Relaxed structures from a DFT study of the aqueous cleavage of the Si-H bond of Si(GeH3)F2-H (a cluster model of SiGe) by OH⁻; 3 further explicit waters

They can include metastable forms and fragments. Learned potentials proposed many of the starting structures.

The reactants' complex (2 F, 1 Ge, 11 H, 4 O and 1 Si atoms, charge -1, singlet), relaxed in B3LYP-D4 in a continuum of water:
19
pbc="F F F"
F -0.976 -0.475 3.356
Si -0.52 -0.321 1.804
F -0.015 1.217 1.708
Ge -2.442 -0.658 0.432
H 0.669 -1.175 1.643
O -0.165 2.055 -1.562
O 0.398 -2.07 -1.28
O 1.652 0.213 -1.192
O 2.982 1.07 0.887
H -2.793 -2.156 0.443
H -3.606 0.152 1.029
H -2.172 -0.2 -1.009
H 2.237 0.235 -1.962
H 2.47 0.733 0.073
H -0.439 -1.879 -1.727
H 0.883 -1.174 -1.25
H 2.305 1.495 1.433
H -1.007 1.605 -1.402
H 0.539 1.332 -1.425

The products' complex (2 F, 1 Ge, 11 H, 4 O and 1 Si atoms, charge -1, singlet), relaxed in B3LYP-D4 in a continuum of water:
19
pbc="F F F"
F 1.039 -1.195 -1.183
Si -0.34 -0.289 -0.579
F -1.682 0.587 0.028
Ge -1.384 -0.609 -2.713
H 3.755 1.322 -0.777
O 0.645 1.051 -0.284
O 0.512 1.947 2.388
O -0.536 -1.409 0.676
O -0.745 -0.443 3.235
H -0.569 0.059 -3.851
H -1.472 -2.107 -3.104
H -2.824 -0.05 -2.84
H -0.728 -0.827 2.324
H 0.063 1.167 2.781
H 3.681 0.638 -1.104
H 0.117 -2.125 0.652
H 0.582 1.71 1.438
H 1.571 0.908 -0.53
H -1.685 -0.333 3.443

An intermediate (2 F, 1 Ge, 11 H, 4 O and 1 Si atoms, charge -1, singlet), relaxed in B3LYP-D4 in a continuum of water:
19
pbc="F F F"
F -2.413 0.469 -1.345
Si -1.789 -0.577 -0.108
F -1.153 -1.64 1.181
Ge -0.03 -1.263 -1.595
H -3.085 -1.299 -0.021
O -1.555 0.778 0.89
O 1.312 -0.976 2.28
O 0.303 2.563 -0.041
O 2.386 0.822 0.414
H -0.581 -2.143 -2.75
H 0.648 -0.058 -2.296
H 1.111 -2.088 -0.947
H -1.199 0.553 1.763
H 1.68 -0.35 1.616
H 1.666 1.463 0.195
H 0.143 2.701 -0.987
H -0.433 1.974 0.258
H 2.533 0.328 -0.407
H 0.456 -1.258 1.901

An intermediate (2 F, 1 Ge, 11 H, 4 O and 1 Si atoms, charge -1, singlet), relaxed in B3LYP-D4 in a continuum of water:
19
pbc="F F F"
F 2.914 -0.959 1.291
Si 2.133 -0.177 0.111
F 3.317 0.187 -0.933
Ge 1.149 1.823 0.935
H -2.184 0.762 -1.375
O -0.918 -2.209 1.243
O 1.146 -1.266 -0.549
O -0.485 -0.556 -2.371
O -2.377 0.14 0.993
H 2.254 2.8 1.373
H 0.298 2.452 -0.179
H 0.254 1.479 2.137
H -1.457 -1.384 1.175
H 0.48 -0.995 -1.292
H -0.159 -2.029 0.655
H -1.25 0.017 -1.935
H -0.937 -1.319 -2.765
H -2.293 0.41 0.015
H -1.885 0.824 1.473
